Relaxed structures: amorphous Al30Si26La22Na22 oxide

A learned potential made each cell by melting and quenching, and DFT then relaxed it at 0 K.

A cell of the glass, with its volume free (Al12La9Na9O58Si11), relaxed in r2SCAN+rVV10:
99
Lattice="11.1931 0 0 0 11.1931 0 0 0 11.1931" pbc="T T T"
La 3.879 6.717 0.042
Si 8.41 4.059 0.066
Al 7.19 6.234 0.23
O 1.492 6.351 0.177
Si 3.065 10.168 0.302
Al 5.635 3.724 0.497
O 7.934 7.927 0.515
O 4.518 11.001 0.509
O 7.268 3.1 0.739
O 0.949 3.898 1.002
O 8.791 5.406 0.959
La 2.474 2.167 1.136
O 5.869 5.431 1.054
O 4.31 3.443 1.589
O 10.972 8.566 1.628
O 6.908 0.366 1.691
O 2.564 9.511 1.713
Si 5.413 10.973 1.895
O 4.013 6.91 2.287
O 5.451 9.433 2.355
O 9.471 10.846 2.373
Al 1.351 8.56 2.528
Na 7.54 8.951 2.455
O 4.463 0.613 2.916
Si 10.292 9.535 2.85
Al 8.142 0.658 2.972
O 1.741 1.494 3.121
Na 0.503 5.077 3.308
Al 4.832 8.113 3.281
La 5.045 5.068 3.407
O 8.646 2.285 3.556
O 6.075 2.757 3.626
O 1.625 7.202 3.619
O 0.541 9.798 3.586
O 9.301 8.598 3.707
Na 2.677 10.72 3.736
O 6.168 7.193 3.958
Al 4.721 1.827 4.103
O 3.504 3.059 4.324
O 7.34 11.15 4.342
Si 7.464 3.039 4.387
Si 2.024 2.321 4.484
O 3.64 8.649 4.502
O 7.458 4.626 4.584
O 0.904 3.404 4.74
La 8.52 6.742 4.951
Si 2.488 7.557 4.978
O 10.266 5.407 5.33
O 2.267 1.155 5.643
O 3.241 6.186 5.606
Na 8.845 9.948 5.586
O 5.014 1.073 5.692
Na 0.743 10.442 5.706
Al 6.754 0.647 5.813
O 7.429 2.324 5.9
La 10.193 3.015 5.937
O 1.548 8.162 6.133
O 10.071 0.562 6.322
Na 5.127 9.324 6.378
O 9.466 7.99 6.672
Al 3.591 1.002 6.823
O 6.959 10.566 6.96
La 0.208 6.049 7.287
Si 3.702 6.252 7.273
O 4.453 7.631 7.507
O 3.655 10.665 7.61
O 0.371 3.758 7.659
O 4.44 4.844 7.713
Si 10.455 0.286 7.871
O 9.021 3.993 7.891
O 0.623 10.63 7.969
O 3.573 2.172 8.126
La 6.892 3.522 8.248
O 2.364 6.344 8.206
Al 9.671 8.641 8.242
La 2.31 8.953 8.323
O 9.27 10.416 8.477
Al 7.513 10.911 8.555
O 10.509 1.621 8.758
O 7.112 1.351 8.939
Al 3.729 3.708 8.92
Na 1.6 1.279 8.988
Al 10.337 3.442 8.997
O 11.112 7.969 8.984
O 8.477 7.926 9.297
Na 4.872 0.531 9.498
O 11.087 4.979 9.895
O 6.896 9.946 9.91
O 5.098 3.504 10.035
O 2.485 4.12 10.116
O 7.562 4.977 10.137
Si 7.252 8.417 10.245
O 6.062 7.312 10.328
O 3.333 8.908 10.514
O 9.471 3.094 10.572
O 2.156 0.16 10.896
Si 1.2 4.805 10.886
La 10.327 7.121 11.006
Na 8.187 1.166 11.052

A cell of the glass, with its volume free (Al12La9Na9O56Si10), relaxed in r2SCAN+rVV10:
96
Lattice="10.9445 0 0 0 10.9445 0 0 0 10.9445" pbc="T T T"
O 2.952 2.553 0.053
O 5.208 4.932 0.197
Na 7.008 8.664 0.255
O 0.918 4.191 0.467
Al 8.566 5.77 0.543
O 8.081 4.109 0.771
La 0.719 6.55 0.811
O 3.222 6.985 0.766
Si 2.122 3.38 1.188
Na 10.097 2.806 1.325
O 0.55 9.418 1.322
Al 4.211 5.6 1.395
O 4.708 9.272 1.357
Na 5.894 3.027 1.811
O 7.135 10.247 1.828
O 4.836 0.798 1.882
O 9.34 6.538 1.899
O 3.138 4.357 2.035
Al 3.824 8.005 2.135
La 2.172 0.09 2.268
O 1.424 2.42 2.281
Si 5.585 10.351 2.298
La 9.271 9.458 2.548
O 4.916 6.714 2.65
O 1.258 6.283 2.946
O 2.656 8.586 3.259
O 0.009 0.14 3.355
O 6.197 4.764 3.748
Al 9.307 6.466 3.675
O 5.411 9.903 3.845
Al 6.071 6.498 4.031
O 7.71 7.16 4.032
O 10.362 7.883 4.049
Al 1.251 7.674 4.139
La 1.421 4.386 4.17
O 2.923 0.746 4.302
O 9.841 4.886 4.302
O 5.19 2.461 4.396
O 8.735 10.837 4.536
O 7.735 2.809 4.644
Si 10.171 0.617 4.691
Si 6.319 3.58 4.807
Na 6.695 0.594 4.889
O 10.425 2.234 4.932
Si 3.857 1.789 5.139
Al 9.237 3.507 5.225
O 1.541 9.122 5.313
O 1.554 6.403 5.431
O 5.218 6.88 5.521
La 3.92 9.471 5.535
O 2.924 3.068 5.584
Na 8.611 8.744 5.8
O 10.76 0.031 6.131
O 4.513 0.779 6.227
O 6.232 4.062 6.379
Na 1.468 1.607 6.518
Si 0.749 9.722 6.572
O 9.067 3.853 6.944
Al 1.171 7.035 7.024
O 5.845 8.918 7.046
Na 3.686 5.203 7.126
Al 5.983 7.114 7.077
O 10.885 8.442 7.129
O 7.611 6.399 7.279
Al 7.586 4.641 7.392
Na 5.813 2.134 7.454
O 2.728 7.6 7.578
O 1.816 10.4 7.592
O 0.116 5.95 7.851
O 8.128 9.247 8.171
O 6.638 0.403 8.341
Si 6.596 9.752 8.269
O 5.233 6.421 8.547
O 1.617 1.944 8.825
La 9.372 7.422 8.803
O 4.281 2.308 8.86
La 10.941 4.023 8.947
O 2.444 4.374 8.94
O 7.169 4.232 9.135
Al 1.643 0.209 9.182
Na 8.872 0.416 9.18
Si 2.902 2.899 9.34
La 3.475 8.224 9.541
O 5.674 9.323 9.568
Al 6.114 5.613 9.844
O 9.235 2.609 9.877
O 0.094 10.819 9.937
O 0.784 8.213 9.951
O 2.888 10.512 10.203
O 9.897 5.688 10.331
La 5.065 0.664 10.356
Si 7.819 3.194 10.37
O 7.38 6.628 10.525
Si 10.927 9.407 10.739
O 6.771 2.094 10.805
O 9.36 8.986 10.897

A cell of the glass, with its volume free (Al12La9Na9O58Si11), relaxed in r2SCAN+rVV10:
99
Lattice="10.9724 0 0 0 10.9724 0 0 0 10.9724" pbc="T T T"
O 8.591 4.729 0.025
O 6.189 6.359 0.003
Al 7.772 2.965 0.075
O 5.346 9.185 0.389
O 6.146 3.53 0.452
La 1.7 4.23 0.593
O 3.818 5.48 0.616
Al 3.002 7.062 0.575
O 9.303 9.663 0.639
O 7.542 1.311 0.693
Na 0.674 9.967 0.668
Si 8.777 8.14 0.806
O 10.378 1.134 0.928
Si 3.9 9.818 0.9
Al 6.027 7.726 1.098
Al 8.832 0.293 1.235
O 9.798 6.984 1.237
O 1.476 6.652 1.281
Al 9.468 5.269 1.54
O 3.318 8.483 1.707
O 2.925 2.646 1.766
O 4.437 0.072 1.857
O 7.553 8.14 1.905
O 10.828 4.268 2
Na 4.935 3.762 2.289
O 5.304 7.284 2.627
Al 3.487 1.326 2.726
Na 0.636 2.184 2.745
O 0.742 9.158 2.814
O 8.407 0.043 2.919
Al 1.078 7.344 2.871
O 8.445 5.092 2.954
O 2.125 0.472 3.45
Al 3.966 7.953 3.561
O 4.893 1.772 3.738
La 6.037 10.728 3.723
O 2.569 6.95 3.847
La 7.109 6.516 3.899
Si 0.992 10.363 3.864
O 10.906 6.723 4.04
O 10.66 0.395 4.149
O 8.909 2.432 4.101
Si 9.1 0.847 4.158
O 5.611 4.667 4.201
O 4.213 9.555 4.247
La 10.281 4.529 4.581
O 1.603 3.525 4.686
La 3.519 5.037 5.181
O 4.801 7.193 5.212
La 6.625 2.938 5.262
O 1.281 9.718 5.31
O 8.176 0.326 5.404
O 8.828 6.72 5.752
O 6.631 8.986 5.861
La 10.956 7.894 6.115
O 5.568 0.806 6.175
Al 1.39 2.736 6.247
La 3.315 10.515 6.259
Si 5.642 7.809 6.427
O 8.126 4.402 6.492
O 10.66 2.846 6.64
Al 7.901 10.027 6.595
O 5.112 4.034 6.805
O 1.978 1.213 6.855
O 0.475 5.684 6.876
Na 10.669 0.455 7.037
Si 8.064 5.961 6.956
O 6.571 6.639 7.043
O 9.432 9.38 7.004
O 2.31 3.903 7.259
O 2.973 6.353 7.568
O 4.662 8.343 7.641
Si 5.861 0.785 7.789
O 2.112 8.848 7.755
Si 1.732 5.3 7.851
O 7.12 10.717 8.036
O 6.329 2.296 8.284
Si 5.537 3.769 8.326
Si 3.195 7.811 8.315
O 8.732 6.071 8.437
La 10.062 4.008 8.48
O 4.524 0.33 8.555
Na 2.811 2.273 8.798
Na 1.871 10.685 9.036
O 6.547 4.807 9.093
Na 9.159 9.606 9.245
O 1.169 5.221 9.339
Na 5.901 9.273 9.307
O 10.708 0.219 9.4
O 4.329 3.804 9.428
O 9.102 2.378 9.907
O 3.299 7.63 9.895
O 0.703 2.616 9.994
Al 7.691 6.02 9.964
Si 10.504 1.527 10.298
O 8.141 7.768 10.312
Al 5.226 4.845 10.673
O 2.799 10.407 10.919
Na 5.22 1.413 10.955

A cell of the glass, with its volume free (Al12La9Na9O58Si11), relaxed in r2SCAN+rVV10:
99
Lattice="11.1946 0 0 0 11.1946 0 0 0 11.1946" pbc="T T T"
Si 9.881 2.5 0.113
O 8.864 3.778 0.139
O 6.51 5.035 0.055
La 9.709 8.909 0.054
O 2.992 4.569 0.345
O 0.502 5.493 0.296
O 9.036 6.557 0.348
Al 7.317 6.675 0.258
O 3.083 11.039 0.378
Na 1.815 9.057 0.693
Na 4.467 6.332 1.066
Al 7.524 4.042 1.263
O 1.886 2.168 1.357
O 6.502 7.602 1.484
O 10.404 2.439 1.647
Al 3.317 1.025 1.688
O 6.89 2.484 1.733
O 4.202 2.637 1.879
O 8.124 9.7 1.943
Al 2.838 3.814 1.953
O 10.904 8.068 1.979
La 10.523 5.848 2.178
La 8.585 0.826 2.339
O 10.827 11.123 2.282
O 4.92 0.408 2.398
Al 0.603 1.421 2.368
O 8.039 5.092 2.559
Si 7.208 8.541 2.618
O 1.434 4.399 2.948
Al 5.551 2.111 2.99
O 3.97 5.011 2.965
O 2.246 0.368 3.068
O 8.212 7.638 3.55
O 6.013 9.101 3.556
La 10.437 9.416 3.761
Al 5.435 10.703 3.787
O 0.478 2.181 3.974
O 6.046 3.518 4.006
Al 7.584 6.022 3.976
O 6.595 0.763 4.231
Si 4.954 4.71 4.196
Na 4.288 7.727 4.221
Si 0.816 3.722 4.297
O 3.898 1.948 4.447
O 9.163 0.137 4.494
Si 2.975 0.574 4.493
O 5.883 6.052 4.47
O 10.643 4.56 4.575
O 3.997 10.497 4.806
O 0.028 7.172 5.011
O 1.288 9.477 5.078
O 8.419 5.724 5.5
Al 7.816 0.525 5.558
O 1.733 3.787 5.647
Al 10.167 5.834 5.637
Na 10.989 0.992 5.678
O 4.295 4.285 5.652
Si 1.284 8.005 5.713
O 2.748 7.332 5.822
O 2.221 0.957 5.901
Al 3.16 2.75 5.912
O 7.976 1.943 6.559
O 7.607 10.282 6.607
La 6.896 3.845 6.65
O 9.383 8.391 7.167
La 3.166 10.259 7.176
O 4.759 0.769 7.342
O 10.572 6.043 7.329
Na 7.491 7.098 7.253
O 0.888 8.216 7.335
O 10.163 10.902 7.267
La 3.131 5.519 7.458
Si 8.886 9.952 7.555
O 3.415 2.957 7.703
Si 10.663 7.609 7.861
O 5.273 5.595 8.142
Si 4.604 2.006 8.353
O 7.956 4.949 8.512
O 5.949 2.839 8.679
Na 7.628 1.227 8.89
O 2.121 0.28 8.969
O 8.518 10.055 9.136
La 10.982 0.412 9.317
O 1.771 5.268 9.298
O 4.185 10.006 9.305
Al 6.517 5.499 9.356
O 10.509 7.525 9.427
La 10.124 5.171 9.673
Na 6.266 9.315 9.658
O 6.857 7.18 9.845
O 4.137 1.502 9.881
Si 3.371 0.013 10.011
O 10.931 2.801 10.099
Na 2.023 2.926 10.19
O 0.239 10.009 10.61
Si 2.011 5.737 10.867
O 9.125 1.102 10.962
Na 5.153 3.11 11.091
O 2.679 7.147 11.15

A cell of the glass, with its volume free (Al14La9Na9O59Si10), relaxed in r2SCAN+rVV10:
101
Lattice="11.103 0 0 0 11.103 0 0 0 11.103" pbc="T T T"
La 4.381 10.407 0.002
O 1.454 4.702 0.237
Si 5.533 5.641 0.374
O 8.689 0.562 0.61
Si 7.62 10.467 0.703
O 5.163 1.439 0.822
O 7.877 8.866 0.829
Na 10.784 1.052 1.016
Na 2.375 6.965 0.959
O 1.409 10.563 0.976
O 4.096 5.446 1.127
O 9.694 5.628 1.233
Si 9.407 4.047 1.287
O 6.611 6.383 1.312
O 0.013 7.993 1.318
O 4.88 8.53 1.58
O 10.745 3.236 1.776
Al 6.607 8.055 1.841
Al 1.139 4.187 1.906
Al 0.834 9.336 2.046
O 6.746 10.842 2.029
O 2.507 3.155 2.229
O 8.215 3.565 2.288
Al 10.642 6.649 2.301
Al 5.366 0.749 2.55
O 3.956 10.808 2.537
O 2.203 8.517 2.799
Na 8.523 1.279 2.901
O 0.936 5.673 2.879
Al 3.863 9.098 2.946
Na 2.191 0.951 3.125
La 4.365 4.421 3.166
O 11.054 10.359 3.17
O 5.264 2.321 3.408
O 6.878 8.423 3.538
O 9.633 7.208 3.625
Al 7.892 4.08 3.961
O 6.485 5.056 4.234
O 6.076 0.189 4.372
Al 7.199 9.902 4.45
O 8.771 10.726 4.473
O 4.102 8.498 4.584
Si 10.377 10.505 4.62
O 9.35 4.81 4.742
Al 6.101 1.857 4.865
O 7.676 2.603 4.907
O 3.818 5.679 4.982
Si 9.407 6.442 4.996
La 2.082 7.221 5.021
O 10.928 0.895 5.18
La 5.838 7.101 5.332
O 2.467 0.244 5.536
O 10.722 9.339 5.654
Na 4.503 10.368 5.765
O 1.616 2.775 5.855
Si 1.272 1.182 5.969
O 10.699 6.695 5.985
O 8.173 6.76 6.013
O 6.804 9.345 6.077
Na 8.827 1.355 6.293
O 5.254 2.227 6.361
La 0.013 4.307 6.569
O 1.792 5.456 6.667
Na 7.061 3.958 6.989
La 3.576 4.133 6.978
Al 10.833 8.242 6.995
O 1.444 8.269 7.315
O 5.43 5.558 7.533
O 0.89 0.944 7.564
Si 5.558 1.515 7.849
Al 8.372 6.74 7.791
Na 2.864 10.954 7.88
O 5.101 11.075 7.912
O 9.518 11.084 7.918
O 7.177 1.566 8.092
O 4.155 7.804 8.141
La 7.457 9.994 8.12
O 8.647 5.055 8.237
O 9.539 8 8.177
O 10.065 2.564 8.363
O 6.867 7.512 8.372
Si 10.623 0.989 8.486
Si 5.38 6.811 8.569
Al 2.464 8.034 8.711
O 4.9 2.523 8.922
O 2.567 4.216 9.083
O 0.025 4.98 9.115
Al 9.66 4.06 9.275
O 2.401 9.525 9.649
Si 1.488 5.202 9.795
O 1.935 6.749 9.762
O 0.049 0.571 9.944
O 5.217 6.515 10.135
O 2.861 0.921 10.287
O 6.691 10.64 10.426
Al 1.536 10.888 10.4
La 7.014 2.156 10.57
O 9.04 3.585 10.839
Na 9.541 7.638 10.841
La 3.535 3.017 10.968
O 5.936 4.124 11.062

A cell of the glass, with its volume free (Al12La9Na9O58Si11), relaxed in r2SCAN+rVV10:
99
Lattice="11.0507 0 0 0 11.0507 0 0 0 11.0507" pbc="T T T"
O 2.919 0.717 0.011
Si 4.245 6.478 0.073
O 1.137 8.491 0.292
O 6.749 9.248 0.313
O 9.686 1.989 0.448
Si 10.508 0.592 0.662
Si 9.601 3.515 0.984
O 9.294 10.633 1.153
La 5.787 3.758 1.265
O 10.422 6.9 1.285
O 5.211 1.281 1.441
Al 2.24 1.439 1.451
O 2.527 3.209 1.529
O 8.057 3.773 1.462
Na 8.076 7.721 1.576
O 0.627 0.891 1.719
O 4.431 6.483 1.713
Si 0.492 8.005 1.732
Na 7.612 0.913 2.185
O 10.587 3.9 2.191
O 6.876 6.098 2.617
O 10.92 9.207 2.622
O 1.676 7.432 2.695
O 3.028 0.721 2.858
O 7.71 9.597 2.897
Si 4.587 1.13 2.959
La 1.702 5.175 3.036
Si 5.392 6.57 3.052
Al 9.427 9.962 3.195
O 4.831 2.673 3.416
Na 0.543 2.212 3.516
Na 2.203 9.634 3.451
O 9.518 0.68 3.565
O 5.411 0.013 3.78
La 8.81 4.844 3.848
O 5.32 8.035 3.778
Al 6.304 9.528 3.869
O 4.711 5.425 4.008
O 0.041 5.584 4.479
O 7.041 3.698 4.595
Al 5.348 3.88 4.605
O 2.043 3.472 4.773
Na 0.162 7.897 4.801
O 9.48 9.264 4.82
Si 9.771 1.2 5.072
O 9.811 2.82 5.08
O 6.643 9.508 5.623
O 0.178 0.759 5.669
O 1.771 9.436 5.813
O 3.001 1.164 5.87
Si 2.93 2.808 5.977
O 4.484 3.368 6.03
Al 8.35 9.837 5.96
O 8.641 0.59 6.098
Na 5.226 0.465 6.157
Al 1.671 0.089 6.304
O 8.911 5.254 6.263
La 0.227 4.337 6.402
O 2.83 7.06 6.353
Na 7.857 2.731 6.532
La 5.123 7.755 6.548
O 6.338 5.883 6.973
Si 2.239 8.396 7.041
O 2.282 3.302 7.366
Si 7.864 5.484 7.46
O 8.883 9.344 7.521
O 6.165 1.67 7.763
O 3.546 9.128 7.758
O 1.404 0.069 8.02
O 1.123 8.211 8.234
La 10.111 0.316 8.254
O 10.337 2.699 8.402
La 5.292 3.742 8.371
O 7.576 4.166 8.368
O 8.475 6.617 8.498
O 0.122 5.171 8.619
Al 8.084 8.317 8.645
O 6.349 8.533 8.625
Na 2.066 1.894 9.007
Al 6.599 0.943 9.262
Si 10.814 3.825 9.449
O 8.073 0.127 9.66
La 2.286 9.822 9.817
O 5.158 10.918 9.822
La 10.837 7.069 9.913
O 9.024 8.594 10.13
Al 5.587 9.145 10.088
O 3.862 2.978 10.223
O 0.064 0.029 10.337
O 1.052 3.356 10.3
Na 7.747 5.342 10.306
O 6.19 2.242 10.4
O 4.253 8.008 10.529
O 9.783 4.403 10.633
O 5.453 5.497 10.579
Al 4.584 1.326 10.8
Al 2.552 3.9 10.95
O 2.833 5.644 10.92
Al 8.263 9.964 10.926
